Relaxed point defects in Zr6Ga2C (P21/c)

Each is one defect in a periodic cell, named by the atoms that it adds and removes. Nearby atoms may have rearranged, and its site needn't be the most stable one. Unless it was free, the lattice is the bulk crystal's, which may come from another functional.

One Zr vacancy (C8Ga16Zr47, net moment 4.4 μB), relaxed in r2SCAN:
71
Lattice="-11.5834 0 0.0138 -5.5952 7.0729 8.7165 22.7737 0 -17.4467" pbc="T T T"
Zr 16.361 0.188 -15.209
Zr 10.529 0.292 -15.249
Zr 13.356 1.408 -13.498
Zr 7.509 1.39 -13.416
C 8.37 3.514 -13.018
C 14.189 3.514 -13.045
Zr 10.345 2.337 -12.651
Zr 16.121 2.329 -12.635
Ga 8.813 0.749 -10.927
Ga 14.656 0.693 -10.886
Zr 13.571 3.27 -10.823
Zr 7.791 3.36 -10.797
Ga 10.94 4.313 -10.829
Ga 16.729 4.327 -10.83
Zr 4.777 2.099 -9.14
Zr 10.538 2.069 -9.149
Zr 9.436 5.907 -9.125
Zr 15.223 5.934 -9.13
C 11.386 7.071 -8.7
Zr 1.761 1.098 -8.299
Zr 7.56 1.172 -8.323
Zr 6.402 5.009 -8.269
Zr 12.227 4.955 -8.283
Ga 0.256 2.706 -6.599
Ga 6.071 2.758 -6.595
Zr 3.441 3.735 -6.615
Zr -0.854 0.17 -6.493
Zr 5.042 0.155 -6.515
Zr 9.238 3.731 -6.548
Ga 2.35 6.311 -6.492
Ga 8.144 6.286 -6.491
Zr -3.825 1.426 -4.803
Zr 1.953 1.407 -4.814
Zr 0.884 4.699 -4.841
Zr 6.647 4.729 -4.763
C 2.822 3.502 -4.389
C -2.988 3.548 -4.293
Zr 4.758 2.352 -3.968
Zr 3.617 5.627 -3.927
Zr 9.458 5.621 -3.883
Zr -1.008 2.502 -3.833
Ga -2.488 0.797 -2.249
Ga 3.247 0.821 -2.23
Zr -3.751 3.258 -2.157
Zr 2.075 3.413 -2.166
Zr 6.396 6.851 -2.225
Ga 5.266 4.31 -2.119
Zr 0.697 6.528 -2.111
Zr -0.814 2.251 -0.478
Zr -6.622 2.106 -0.393
Zr -1.753 5.692 -0.389
Zr 3.809 5.861 -0.409
C -0.011 0.077 -0.022
C -5.785 7.02 0.01
C -0.013 7.031 0.02
Zr -9.635 1.195 0.41
Zr -3.82 1.203 0.411
Ga 1.078 4.677 0.387
Zr -4.93 4.927 0.431
Ga -5.326 2.738 2.178
Ga -11.08 2.77 2.167
Zr -2.195 3.64 2.218
Zr -7.971 3.727 2.163
Ga -3.183 6.222 2.222
Ga -9.097 6.278 2.24
Zr -10.541 4.709 4.02
Zr -4.738 4.711 3.993
Zr -7.737 5.622 4.795
Zr -1.936 5.651 4.786
Zr -10.732 6.891 6.527
Zr -4.996 6.928 6.486

One Ga vacancy (C8Ga15Zr48, net moment 6.1 μB), relaxed in r2SCAN:
71
Lattice="-11.5834 0 0.0138 -5.5952 7.0729 8.7165 22.7737 0 -17.4467" pbc="T T T"
Zr 16.324 0.191 -15.268
Zr 10.546 0.181 -15.234
Zr 7.514 1.414 -13.633
Zr 13.34 1.395 -13.486
C 14.187 3.506 -13.078
C 8.391 3.439 -13.041
Zr 16.163 2.326 -12.697
Zr 10.297 2.17 -12.61
Ga 14.728 0.792 -10.934
Zr 7.713 3.093 -10.852
Zr 13.588 3.322 -10.857
Ga 10.939 4.263 -10.871
Ga 16.744 4.301 -10.863
Zr 10.544 2.096 -9.17
Zr 4.781 2.12 -9.11
Zr 9.423 5.859 -9.149
Zr 15.229 5.886 -9.15
C 11.385 0.026 -8.754
C 5.582 0 -8.654
Zr 1.758 1.189 -8.272
Zr 12.216 4.947 -8.322
Zr 6.45 4.95 -8.325
Zr 7.528 1.195 -8.201
Ga 0.267 2.772 -6.561
Zr 9.221 3.735 -6.58
Zr -0.847 0.223 -6.497
Ga 6.049 2.783 -6.548
Zr 3.44 3.767 -6.548
Ga 2.318 6.265 -6.546
Ga 8.112 6.276 -6.508
Zr 4.955 0.201 -6.439
Zr -3.82 1.446 -4.769
Zr 1.985 1.463 -4.784
Zr 0.876 4.766 -4.726
Zr 6.635 4.75 -4.732
C 8.602 3.564 -4.362
C 2.815 3.596 -4.332
Zr -1.033 2.404 -3.93
Zr 4.758 2.399 -3.934
Zr 9.456 5.668 -3.944
Zr 3.66 5.756 -3.902
Ga 3.247 0.775 -2.255
Ga -2.536 0.798 -2.232
Zr 6.581 6.804 -2.172
Zr -3.626 3.383 -2.129
Zr 2.215 3.388 -2.111
Ga 5.303 4.349 -2.093
Ga -0.42 4.384 -2.112
Zr 0.758 6.982 -2.135
Zr 3.809 6.058 -0.511
Zr -6.659 2.102 -0.431
Zr -0.847 2.133 -0.42
Zr -1.943 5.899 -0.371
C -0.008 -0.001 -0.022
Zr -9.639 1.168 0.397
Zr -3.863 1.18 0.376
Zr -4.978 4.989 0.469
Zr 0.855 4.972 0.468
Ga -5.372 2.751 2.102
Zr -7.98 3.735 2.136
Ga -11.12 2.72 2.156
Zr -2.141 3.726 2.176
Ga -9.041 6.274 2.28
Ga -3.264 6.279 2.261
Zr -10.552 4.666 3.977
Zr -4.729 4.665 3.98
Zr -7.738 5.624 4.801
Zr -1.971 5.577 4.818
Zr -10.773 6.838 6.467
Zr -4.993 6.894 6.475
C -11.396 7.056 8.684

One C vacancy (C7Ga16Zr48, net moment 0.7 μB), relaxed in r2SCAN:
71
Lattice="-11.5834 0 0.0138 -5.5952 7.0729 8.7165 22.7737 0 -17.4467" pbc="T T T"
Zr 10.523 0.186 -15.202
Zr 16.33 0.202 -15.23
Zr 7.55 1.419 -13.496
Zr 13.344 1.42 -13.523
Zr 10.343 2.339 -12.691
Zr 16.129 2.37 -12.675
Ga 14.648 0.787 -10.957
Ga 8.858 0.777 -10.945
Zr 13.536 3.334 -10.869
Ga 16.734 4.344 -10.854
Zr 7.78 3.337 -10.846
Ga 10.901 4.321 -10.847
Zr 4.758 2.112 -9.149
Zr 10.546 2.111 -9.145
Zr 15.191 5.791 -9.071
Zr 9.394 5.919 -9.115
C 5.595 0 -8.716
C 11.387 0 -8.723
Zr 1.753 1.192 -8.312
Zr 7.547 1.176 -8.32
Zr 6.426 4.886 -8.336
Zr 12.22 4.967 -8.306
Ga 6.068 2.744 -6.584
Ga 0.264 2.756 -6.575
Zr 3.419 3.71 -6.573
Zr 9.211 3.748 -6.584
Ga 8.07 6.306 -6.562
Zr -0.831 0.2 -6.498
Zr 4.969 0.202 -6.497
Ga 2.303 6.276 -6.468
Zr -3.827 1.414 -4.757
Zr 1.948 1.416 -4.769
Zr 6.641 4.725 -4.773
Zr 0.835 4.717 -4.744
C 2.798 3.536 -4.358
C 8.589 3.536 -4.365
Zr 4.76 2.356 -3.973
Zr 9.422 5.659 -3.959
Zr -1.046 2.348 -3.943
Zr 3.647 5.657 -3.948
Ga -2.475 0.767 -2.155
Ga 3.293 0.797 -2.249
Zr 0.627 6.871 -2.22
Zr 6.427 6.873 -2.219
Zr -3.616 3.325 -2.133
Zr 2.176 3.363 -2.143
Ga -0.473 4.329 -2.132
Ga 5.332 4.317 -2.142
Zr -6.625 2.106 -0.411
Zr -0.831 2.187 -0.381
Zr -1.951 5.897 -0.397
Zr 3.842 5.881 -0.404
C -5.792 0 0.007
Zr -3.799 1.154 0.398
Zr -9.596 1.282 0.355
Zr -4.951 4.962 0.428
Zr 0.837 4.961 0.433
Ga -11.139 2.729 2.138
Ga -5.305 2.752 2.13
Zr -2.185 3.736 2.13
Zr -7.941 3.739 2.153
Ga -9.053 6.286 2.24
Ga -3.263 6.296 2.229
Zr -10.534 4.703 3.959
Zr -4.748 4.734 3.974
C -8.589 3.536 4.365
C -2.798 3.536 4.358
Zr -7.749 5.653 4.806
Zr -1.955 5.654 4.779
Zr -10.735 6.871 6.514
Zr -4.928 6.887 6.485
